Relaxed crystal structures

PrN (Fm-3m), relaxed in PBE:
{"group": "Fm-3m", "cell": {"a": 5.225}, "sites": [["Pr", "4a", 0, 0, 0], ["N", "4b", 0.5, 0.5, 0.5]]}
